Relaxed structures: P63/mmc Ti2AlC(0001) on P63/mmc RhTe(10-10)

11 cells of Ti2AlC(0001) on 4 of RhTe(10-10), with [5-4-10] along [1-210]; the film is strained by +4.9% and −2.0% in the plane and −0.6% along its normal. The learned potential PET-MAD placed the film on the substrate, for up to three pairs of terminations. DFT then relaxed up to 6 Å on each side of the interface, with the rest of the substrate held and the rest of the film rigid, and the same atoms of each slab alone.

The interface (22 Al, 22 C, 32 Rh, 32 Te and 44 Ti atoms), relaxed in r2SCAN+rVV10:
152
Lattice="8.0115 0 0 0 11.3866 0 0 0 40.32" pbc="T T F"
Te 4.003 1.421 7.209
Te 8.009 1.421 7.209
Te 4.003 7.114 7.209
Te 8.009 7.114 7.209
Rh 1.998 0.047 8.449
Rh 6.004 0.047 8.449
Rh 2.004 2.793 8.446
Rh 6.01 2.793 8.446
Rh 1.998 5.74 8.449
Rh 6.004 5.74 8.449
Rh 2.004 8.487 8.446
Rh 6.01 8.487 8.446
Te 4.003 4.268 9.405
Te 8.008 4.268 9.405
Te 4.003 9.961 9.405
Te 8.008 9.961 9.405
Te 2.003 1.423 10.671
Te 6.008 1.423 10.671
Te 2.003 7.116 10.671
Te 6.008 7.116 10.671
Rh 0.001 2.849 11.756
Rh 4.006 2.849 11.756
Rh -0.001 5.69 11.755
Rh 4.005 5.69 11.755
Rh 0.001 8.542 11.756
Rh 4.006 8.542 11.756
Rh -0.001 11.384 11.755
Rh 4.005 11.384 11.755
Te 2.003 4.27 12.932
Te 6.009 4.27 12.932
Te 2.003 9.963 12.932
Te 6.009 9.963 12.932
Te 0 1.423 14.089
Te 4.006 1.423 14.089
Te 0 7.117 14.089
Te 4.006 7.117 14.089
Rh 2.038 2.877 15.2
Rh 6.042 5.652 15.208
Rh 1.996 8.546 15.216
Rh 6.004 8.533 15.201
Rh 5.99 11.355 15.226
Rh 1.992 0.005 15.25
Rh 6.013 2.812 15.291
Rh 2.005 5.723 15.281
Te 0.019 4.289 16.346
Te 4.014 4.267 16.342
Te 8 9.899 16.318
Te 3.969 10.016 16.378
Te 2.085 1.511 17.536
Te 6 7.092 17.46
Te 6.12 1.255 17.556
Te 2.064 7.239 17.735
Rh 7.954 8.589 18.572
Rh 4.006 0.055 18.662
Rh 0.172 1.133 19.519
Rh 4.206 7.322 19.63
Te 5.659 9.605 19.647
Te 1.626 10.323 19.616
Te 7.866 3.781 19.702
Te 4.352 4.624 19.726
Rh 5.425 2.052 19.948
Rh 2.49 2.703 19.934
Rh 1.729 5.723 19.889
Rh 6.94 6.358 19.895
Ti 1.983 0.917 21.833
Ti 0.539 6.907 21.819
Ti 2.797 8.999 21.828
Ti 7.84 10.159 21.805
Ti 4.926 11.272 21.823
Ti 7.079 1.877 21.872
Ti 6.364 4.935 21.923
Ti 3.43 6.001 21.942
Ti 5.652 7.928 21.862
Ti 4.166 2.867 21.974
Ti 1.363 3.909 21.98
C 7.359 8.402 22.936
C 4.449 9.439 22.945
C 6.623 0.116 22.957
C 3.699 1.148 23.033
C 2.246 7.375 23.02
C 1.525 10.47 22.963
C 0.801 2.193 23.052
C 5.899 3.228 23.105
C 2.993 4.279 23.137
C 0.074 5.289 23.066
C 5.174 6.306 23.072
Ti 0.317 0.447 24.131
Ti 1.041 8.753 24.099
Ti 6.14 9.774 24.102
Ti 3.22 10.802 24.105
Ti 5.418 1.479 24.189
Ti 2.509 2.513 24.229
Ti 7.609 3.566 24.201
Ti 4.698 4.61 24.23
Ti 1.772 5.671 24.218
Ti 6.892 6.699 24.179
Ti 3.974 7.73 24.172
Al 2.078 0.803 26.418
Al 7.177 1.839 26.418
Al 4.263 2.874 26.418
Al 1.35 3.909 26.418
Al 6.448 4.944 26.418
Al 3.535 5.979 26.418
Al 0.622 7.014 26.418
Al 5.72 8.05 26.418
Al 2.807 9.085 26.418
Al 7.905 10.12 26.418
Al 4.992 11.155 26.418
Ti 0.36 0.461 28.655
Ti 5.458 1.496 28.655
Ti 2.545 2.531 28.655
Ti 7.643 3.567 28.655
Ti 4.73 4.602 28.655
Ti 1.817 5.637 28.655
Ti 6.915 6.672 28.655
Ti 4.002 7.707 28.655
Ti 1.088 8.742 28.655
Ti 6.187 9.777 28.655
Ti 3.273 10.812 28.655
C 6.667 0.115 29.792
C 3.754 1.15 29.792
C 0.84 2.185 29.792
C 5.939 3.22 29.792
C 3.025 4.255 29.792
C 0.112 5.29 29.792
C 5.21 6.325 29.792
C 2.297 7.361 29.792
C 7.395 8.396 29.792
C 4.482 9.431 29.792
C 1.569 10.466 29.792
Ti 2.048 0.804 30.939
Ti 7.147 1.839 30.939
Ti 4.233 2.874 30.939
Ti 1.32 3.91 30.939
Ti 6.418 4.945 30.939
Ti 3.505 5.98 30.939
Ti 0.592 7.015 30.939
Ti 5.69 8.05 30.939
Ti 2.777 9.085 30.939
Ti 7.875 10.12 30.939
Ti 4.962 11.156 30.939
Al 0.321 0.468 33.16
Al 5.419 1.504 33.16
Al 2.506 2.539 33.16
Al 7.604 3.574 33.16
Al 4.691 4.609 33.16
Al 1.777 5.644 33.16
Al 6.875 6.679 33.16
Al 3.962 7.715 33.16
Al 1.049 8.75 33.16
Al 6.147 9.785 33.16
Al 3.234 10.82 33.16

The strained slab of P63/mmc Ti2AlC(0001) alone (22 Al, 22 C and 44 Ti atoms), relaxed in r2SCAN+rVV10:
88
Lattice="8.0115 0 0 0 11.3866 0 0 0 25.6" pbc="T T F"
Ti 1.963 0.81 7.165
Ti 7.061 1.845 7.165
Ti 4.148 2.88 7.165
Ti 1.235 3.915 7.165
Ti 6.333 4.95 7.165
Ti 3.42 5.986 7.165
Ti 0.507 7.021 7.165
Ti 5.605 8.056 7.165
Ti 2.692 9.091 7.165
Ti 7.79 10.126 7.165
Ti 4.877 11.161 7.165
C 6.589 0.119 8.262
C 3.675 1.154 8.262
C 0.762 2.189 8.262
C 5.86 3.225 8.262
C 2.947 4.26 8.262
C 0.034 5.295 8.262
C 5.132 6.33 8.262
C 2.219 7.365 8.262
C 7.317 8.4 8.262
C 4.404 9.435 8.262
C 1.49 10.471 8.262
Ti 0.282 0.466 9.43
Ti 5.38 1.502 9.43
Ti 2.467 2.537 9.43
Ti 7.566 3.572 9.43
Ti 4.652 4.607 9.43
Ti 1.739 5.642 9.43
Ti 6.837 6.677 9.43
Ti 3.924 7.712 9.43
Ti 1.011 8.748 9.43
Ti 6.109 9.783 9.43
Ti 3.196 10.818 9.43
Al 2.039 0.806 11.68
Al 7.138 1.841 11.68
Al 4.224 2.876 11.68
Al 1.311 3.911 11.68
Al 6.409 4.946 11.68
Al 3.496 5.981 11.68
Al 0.583 7.017 11.68
Al 5.681 8.052 11.68
Al 2.768 9.087 11.68
Al 7.866 10.122 11.68
Al 4.953 11.157 11.68
Ti 0.321 0.463 13.918
Ti 5.419 1.498 13.918
Ti 2.506 2.534 13.918
Ti 7.604 3.569 13.918
Ti 4.691 4.604 13.918
Ti 1.778 5.639 13.918
Ti 6.876 6.674 13.918
Ti 3.963 7.709 13.918
Ti 1.05 8.745 13.918
Ti 6.148 9.78 13.918
Ti 3.234 10.815 13.918
C 6.628 0.117 15.055
C 3.715 1.152 15.055
C 0.801 2.187 15.055
C 5.9 3.222 15.055
C 2.986 4.257 15.055
C 0.073 5.293 15.055
C 5.171 6.328 15.055
C 2.258 7.363 15.055
C 7.356 8.398 15.055
C 4.443 9.433 15.055
C 1.53 10.468 15.055
Ti 2.01 0.806 16.202
Ti 7.108 1.842 16.202
Ti 4.194 2.877 16.202
Ti 1.281 3.912 16.202
Ti 6.379 4.947 16.202
Ti 3.466 5.982 16.202
Ti 0.553 7.017 16.202
Ti 5.651 8.052 16.202
Ti 2.738 9.088 16.202
Ti 7.836 10.123 16.202
Ti 4.923 11.158 16.202
Al 0.282 0.471 18.423
Al 5.38 1.506 18.423
Al 2.467 2.541 18.423
Al 7.565 3.576 18.423
Al 4.652 4.611 18.423
Al 1.738 5.646 18.423
Al 6.837 6.682 18.423
Al 3.923 7.717 18.423
Al 1.01 8.752 18.423
Al 6.108 9.787 18.423
Al 3.195 10.822 18.423

The interface (22 Al, 22 C, 32 Rh, 32 Te and 44 Ti atoms), relaxed in r2SCAN+rVV10:
152
Lattice="8.0115 0 0 0 11.3866 0 0 0 40.32" pbc="T T F"
Te 4.003 1.421 7.358
Te 8.009 1.421 7.358
Te 4.003 7.114 7.358
Te 8.009 7.114 7.358
Rh 1.998 0.047 8.598
Rh 6.004 0.047 8.598
Rh 2.004 2.793 8.595
Rh 6.01 2.793 8.595
Rh 1.998 5.74 8.598
Rh 6.004 5.74 8.598
Rh 2.004 8.487 8.595
Rh 6.01 8.487 8.595
Te 4.003 4.268 9.553
Te 8.008 4.268 9.553
Te 4.003 9.961 9.553
Te 8.008 9.961 9.553
Te 2.003 1.423 10.82
Te 6.008 1.423 10.82
Te 2.003 7.116 10.82
Te 6.008 7.116 10.82
Rh 0.001 2.849 11.905
Rh 4.006 2.849 11.905
Rh -0.001 5.69 11.904
Rh 4.005 5.69 11.904
Rh 0.001 8.542 11.905
Rh 4.006 8.542 11.905
Rh -0.001 11.384 11.904
Rh 4.005 11.384 11.904
Te 2.003 4.27 13.081
Te 6.009 4.27 13.081
Te 2.003 9.963 13.081
Te 6.009 9.963 13.081
Te 0 1.423 14.238
Te 4.006 1.423 14.238
Te 0 7.117 14.238
Te 4.006 7.117 14.238
Rh 5.98 5.666 15.327
Rh 1.989 0.013 15.411
Rh 1.978 2.845 15.372
Rh 5.979 2.849 15.367
Rh 1.99 5.684 15.393
Rh 2.039 8.534 15.399
Rh 6.039 8.558 15.383
Rh 6.023 0.058 15.475
Te 0.021 9.999 16.443
Te 4.037 9.977 16.376
Te 7.992 4.206 16.461
Te 4.004 4.323 16.508
Te 6.23 7.044 17.613
Te 2.03 1.487 17.824
Te 2.074 7.177 17.759
Te 5.873 1.583 17.906
Rh 0.006 2.888 18.757
Rh 4.24 5.737 18.765
Te 3.651 9.765 19.326
Te 7.141 10.135 19.429
Te 1.857 4.57 19.559
Rh 3.89 2.774 19.772
Rh 8.005 6.575 19.841
Rh 5.57 8.041 19.911
Rh 1.369 8.913 19.875
Te 6.189 4.451 19.965
Rh 1.003 0.581 20.207
Rh 5.133 0.338 20.302
Al 3.088 1.121 21.534
Al 0.425 2.465 21.631
Al 4.607 6.526 21.589
Al 1.929 7.33 21.678
Al 7.284 8.101 21.716
Al 5.419 2.435 21.781
Al 4.909 9.582 21.791
Al 7.008 0.208 21.868
Al 3 4.054 21.873
Al 0.122 5.312 21.895
Al 1.394 10.238 21.879
Ti 1.663 0.751 23.94
Ti 6.064 4.876 23.941
Ti 3.163 5.941 23.929
Ti 4.623 11.174 23.932
Ti 0.998 3.851 24.013
Ti 5.397 7.977 23.989
Ti 2.476 9.011 24.015
Ti 7.546 10.022 24.039
Ti 6.811 1.812 24.059
Ti 3.895 2.789 24.06
Ti 0.279 6.957 24.06
C 2.181 2.46 25.148
C 7.287 3.531 25.137
C 4.386 4.548 25.122
C 6.564 6.593 25.136
C 3.678 7.644 25.118
C 5.829 9.726 25.136
C 2.928 10.768 25.104
C 0.007 0.391 25.159
C 5.107 1.438 25.17
C 1.482 5.575 25.155
C 0.768 8.68 25.169
Ti 6.308 0.05 26.277
Ti 3.388 1.081 26.27
Ti 0.487 2.124 26.281
Ti 5.585 3.184 26.287
Ti 2.678 4.207 26.268
Ti 7.769 5.233 26.275
Ti 4.857 6.264 26.255
Ti 1.973 7.296 26.281
Ti 7.046 8.332 26.284
Ti 4.138 9.383 26.251
Ti 1.233 10.417 26.273
Al 1.658 0.755 28.539
Al 6.756 1.79 28.539
Al 3.843 2.825 28.539
Al 0.929 3.86 28.539
Al 6.028 4.895 28.539
Al 3.114 5.931 28.539
Al 0.201 6.966 28.539
Al 5.299 8.001 28.539
Al 2.386 9.036 28.539
Al 7.484 10.071 28.539
Al 4.571 11.106 28.539
Ti 6.295 0.058 30.786
Ti 3.382 1.093 30.786
Ti 0.469 2.128 30.786
Ti 5.567 3.163 30.786
Ti 2.654 4.199 30.786
Ti 7.752 5.234 30.786
Ti 4.838 6.269 30.786
Ti 1.925 7.304 30.786
Ti 7.024 8.339 30.786
Ti 4.11 9.374 30.786
Ti 1.197 10.41 30.786
C 8.002 0.404 31.928
C 5.088 1.44 31.928
C 2.175 2.475 31.928
C 7.273 3.51 31.928
C 4.36 4.545 31.928
C 1.447 5.58 31.928
C 6.545 6.615 31.928
C 3.632 7.65 31.928
C 0.719 8.685 31.928
C 5.817 9.721 31.928
C 2.904 10.756 31.928
Ti 1.695 0.749 33.048
Ti 6.793 1.784 33.048
Ti 3.88 2.819 33.048
Ti 0.967 3.854 33.048
Ti 6.065 4.889 33.048
Ti 3.152 5.925 33.048
Ti 0.239 6.96 33.048
Ti 5.337 7.995 33.048
Ti 2.424 9.03 33.048
Ti 7.522 10.065 33.048
Ti 4.609 11.1 33.048

The strained slab of P63/mmc Ti2AlC(0001) alone (22 Al, 22 C and 44 Ti atoms), relaxed in r2SCAN+rVV10:
88
Lattice="8.0115 0 0 0 11.3866 0 0 0 25.6" pbc="T T F"
Al 6.373 0.065 7.159
Al 3.46 1.1 7.159
Al 0.547 2.135 7.159
Al 5.645 3.17 7.159
Al 2.732 4.205 7.159
Al 7.83 5.24 7.159
Al 4.917 6.276 7.159
Al 2.003 7.311 7.159
Al 7.102 8.346 7.159
Al 4.188 9.381 7.159
Al 1.275 10.416 7.159
Ti 1.727 0.759 9.367
Ti 6.825 1.794 9.367
Ti 3.912 2.829 9.367
Ti 0.998 3.864 9.367
Ti 6.097 4.899 9.367
Ti 3.183 5.934 9.367
Ti 0.27 6.97 9.367
Ti 5.368 8.005 9.367
Ti 2.455 9.04 9.367
Ti 7.553 10.075 9.367
Ti 4.64 11.11 9.367
C 0.024 0.412 10.522
C 5.122 1.448 10.522
C 2.209 2.483 10.522
C 7.307 3.518 10.522
C 4.394 4.553 10.522
C 1.48 5.588 10.522
C 6.579 6.623 10.522
C 3.665 7.658 10.522
C 0.752 8.694 10.522
C 5.85 9.729 10.522
C 2.937 10.764 10.522
Ti 6.327 0.067 11.645
Ti 3.414 1.102 11.645
Ti 0.5 2.137 11.645
Ti 5.599 3.172 11.645
Ti 2.685 4.207 11.645
Ti 7.784 5.243 11.645
Ti 4.87 6.278 11.645
Ti 1.957 7.313 11.645
Ti 7.055 8.348 11.645
Ti 4.142 9.383 11.645
Ti 1.229 10.418 11.645
Al 1.676 0.763 13.914
Al 6.774 1.798 13.914
Al 3.861 2.834 13.914
Al 0.947 3.869 13.914
Al 6.045 4.904 13.914
Al 3.132 5.939 13.914
Al 0.219 6.974 13.914
Al 5.317 8.009 13.914
Al 2.404 9.044 13.914
Al 7.502 10.08 13.914
Al 4.589 11.115 13.914
Ti 6.313 0.067 16.161
Ti 3.4 1.102 16.161
Ti 0.486 2.137 16.161
Ti 5.585 3.172 16.161
Ti 2.671 4.207 16.161
Ti 7.77 5.242 16.161
Ti 4.856 6.278 16.161
Ti 1.943 7.313 16.161
Ti 7.041 8.348 16.161
Ti 4.128 9.383 16.161
Ti 1.215 10.418 16.161
C 0.008 0.413 17.304
C 5.106 1.448 17.304
C 2.193 2.483 17.304
C 7.291 3.518 17.304
C 4.378 4.553 17.304
C 1.465 5.589 17.304
C 6.563 6.624 17.304
C 3.65 7.659 17.304
C 0.737 8.694 17.304
C 5.835 9.729 17.304
C 2.921 10.764 17.304
Ti 1.713 0.757 18.424
Ti 6.811 1.792 18.424
Ti 3.898 2.828 18.424
Ti 0.985 3.863 18.424
Ti 6.083 4.898 18.424
Ti 3.17 5.933 18.424
Ti 0.257 6.968 18.424
Ti 5.355 8.003 18.424
Ti 2.442 9.039 18.424
Ti 7.54 10.074 18.424
Ti 4.626 11.109 18.424
